Relaxed surfaces of ThNSb3 (P21/m)

Miller indices refer to the conventional cell with roughly a = 4.3 Å, b = 4.3 Å, c = 41.8 Å, beta = 89.7°. A slab's termination, or an adsorbate's site, needn't be the most stable one. Unless it was free, the lattice is the bulk crystal's, which may come from another functional.

A (001) slab (6 N, 18 Sb and 6 Th atoms), relaxed in r2SCAN+rVV10 with the first 21 atoms held:
30
Lattice="4.2845 0 0 0 4.3314 0 0 0 54.6258" pbc="T T F"
Th 1.071 1.08 12.936
Sb 3.213 1.08 15.681
Sb 1.071 3.25 15.7
Th 3.213 3.249 18.47
N 3.213 1.083 19.512
N 1.071 3.249 19.542
Th 1.071 1.083 20.584
Sb 3.213 1.081 23.355
Sb 1.071 3.252 23.374
Th 3.213 3.251 26.118
N 3.213 1.079 27.152
N 1.071 3.251 27.244
Th 1.071 1.097 28.225
Sb 3.213 1.64 30.916
Sb 1.071 3.575 31.245
Sb 1.071 3.719 34.147
Sb 3.213 1.369 34.272
Sb 3.213 1.406 37.204
Sb 1.071 3.37 37.473
Sb 1.071 3.441 40.379
Sb 3.213 1.077 40.583
Sb 3.213 1.042 7.952
Sb 1.071 2.962 8.016
Th 3.213 3.241 10.832
N 3.213 1.08 11.875
N 1.071 3.248 11.898
Sb 3.213 1.116 43.634
Sb 1.071 3.077 43.637
Sb 1.071 3.284 46.508
Sb 3.213 0.865 46.71

A (001) slab (6 N, 18 Sb and 6 Th atoms), relaxed in r2SCAN+rVV10 with the first 22 atoms held:
30
Lattice="4.2845 0 0 0 4.3314 0 0 0 54.6219" pbc="T T F"
Sb 1.071 2.962 14.121
Sb 3.213 0.612 14.247
Sb 3.213 0.756 17.149
Sb 1.071 2.692 17.477
Th 3.213 3.235 20.169
N 3.213 1.081 21.15
N 1.071 3.253 21.241
Th 1.071 1.08 22.275
Sb 3.213 1.08 25.02
Sb 1.071 3.25 25.038
Th 3.213 3.249 27.809
N 3.213 1.083 28.851
N 1.071 3.249 28.881
Th 1.071 1.083 29.923
Sb 3.213 1.081 32.694
Sb 1.071 3.252 32.712
Th 3.213 3.251 35.457
N 3.213 1.079 36.491
N 1.071 3.251 36.583
Th 1.071 1.097 37.563
Sb 3.213 1.64 40.255
Sb 1.071 3.575 40.583
Sb 1.071 3.12 8.013
Sb 3.213 0.696 8.159
Sb 3.213 0.917 11.059
Sb 1.071 2.877 11.085
Sb 3.213 1.272 43.607
Sb 1.071 3.627 43.667
Sb 3.213 1.462 46.491
Sb 1.071 3.389 46.632

A (110) slab (24 N, 72 Sb and 24 Th atoms), relaxed in r2SCAN+rVV10 with the first 54 atoms held:
120
Lattice="6.0924 0 0 0.1322 41.9081 0 0 0 27.8415" pbc="T T F"
Sb 1.293 30.528 12.042
Sb 4.4 27.297 12.112
Sb 1.459 24.24 12.226
Sb 1.485 27.172 12.242
Sb 4.502 30.2 12.204
Sb 4.598 21.065 12.328
N 1.556 0.024 12.398
Sb 4.601 3.837 12.385
Sb 1.558 3.856 12.388
N 4.6 7.634 12.371
N 1.558 7.726 12.375
Sb 1.642 17.956 12.427
Sb 4.649 23.971 12.369
N 4.733 34.201 12.42
N 1.691 34.293 12.425
Sb 1.69 38.09 12.411
Sb 4.733 38.071 12.408
N 4.735 41.903 12.398
Sb 1.693 20.862 12.468
Sb 1.789 11.728 12.591
Sb 4.806 14.755 12.553
Sb 4.832 17.687 12.57
Sb 1.891 14.63 12.683
Sb 4.998 11.399 12.754
Th 3.096 1.071 13.917
Th 0.052 6.605 13.902
Th 3.106 8.712 13.903
Th 0.172 33.225 13.938
Th 3.226 35.331 13.94
Th 0.182 40.865 13.924
Sb 4.372 30.537 15.088
Sb 1.387 27.307 15.158
Sb 4.538 24.25 15.272
Sb 4.564 27.181 15.288
Sb 1.489 30.209 15.25
N 1.589 0.004 15.444
N 4.636 0.034 15.444
Sb 1.588 3.847 15.431
Sb 4.638 3.865 15.434
N 1.586 7.644 15.417
N 4.637 7.735 15.421
Sb 1.585 21.075 15.374
Sb 1.636 23.981 15.415
Sb 4.722 17.965 15.473
Sb 4.772 20.871 15.514
N 1.72 34.211 15.466
N 4.771 34.302 15.471
Sb 1.719 38.081 15.454
Sb 4.769 38.099 15.457
Sb 4.868 11.737 15.637
Sb 1.793 14.765 15.599
Sb 1.819 17.696 15.616
Sb 4.97 14.639 15.729
Sb 1.985 11.409 15.8
Th 6.095 6.368 8.279
Th 6.092 32.969 8.29
Th 0.162 40.594 8.305
Sb 4.244 30.373 8.992
Sb 4.518 27.047 9.182
Sb 1.276 27.207 9.219
Sb 1.449 30.067 9.181
Sb 1.658 3.691 9.307
Sb 4.486 3.696 9.325
Sb 1.619 23.816 9.321
Sb 1.799 37.894 9.334
Sb 4.626 37.917 9.342
Sb 4.763 20.733 9.43
Sb 4.453 24.151 9.357
N 1.375 7.367 9.494
N 4.727 7.423 9.47
Sb 1.828 17.521 9.534
Sb 1.514 20.958 9.471
N 1.441 33.828 9.544
N 4.79 34.026 9.516
N 1.537 41.597 9.511
N 4.88 41.607 9.505
Sb 4.966 14.489 9.625
Sb 4.654 17.872 9.555
Sb 4.779 11.672 9.7
Sb 1.734 14.587 9.678
Sb 2.01 11.314 9.752
Th 3.068 6.582 10.845
Th 0.032 1.002 10.897
Th 6.114 8.666 10.887
Th 3.163 33.157 10.898
Th 0.137 35.249 10.918
Th 3.211 40.811 10.885
Th 3.141 6.687 16.923
Th 0.115 8.779 16.943
Th 3.246 40.935 16.945
Th 0.067 1.125 16.956
Th 3.256 33.27 16.955
Th 0.21 35.355 16.996
Sb 4.592 30.264 18.141
Sb 1.268 30.623 18.09
Sb 1.544 27.349 18.163
Sb 4.404 27.448 18.216
N 1.74 0.34 18.331
N 4.49 0.329 18.337
N 4.581 7.91 18.326
N 1.837 8.109 18.298
Sb 4.716 24.065 18.286
Sb 1.45 24.415 18.308
N 1.903 34.57 18.347
Sb 1.764 20.978 18.371
Sb 4.607 21.203 18.411
N 4.644 34.514 18.372
Sb 1.479 4.042 18.507
Sb 4.745 4.019 18.499
Sb 4.917 17.786 18.484
Sb 1.659 18.12 18.52
Sb 1.619 38.246 18.535
Sb 4.884 38.241 18.517
Sb 2.002 14.73 18.622
Sb 1.829 11.869 18.661
Sb 4.853 14.89 18.66
Sb 5.126 11.564 18.849
Th 3.116 1.343 19.536
Th 3.279 8.968 19.552
Th 3.275 35.568 19.563
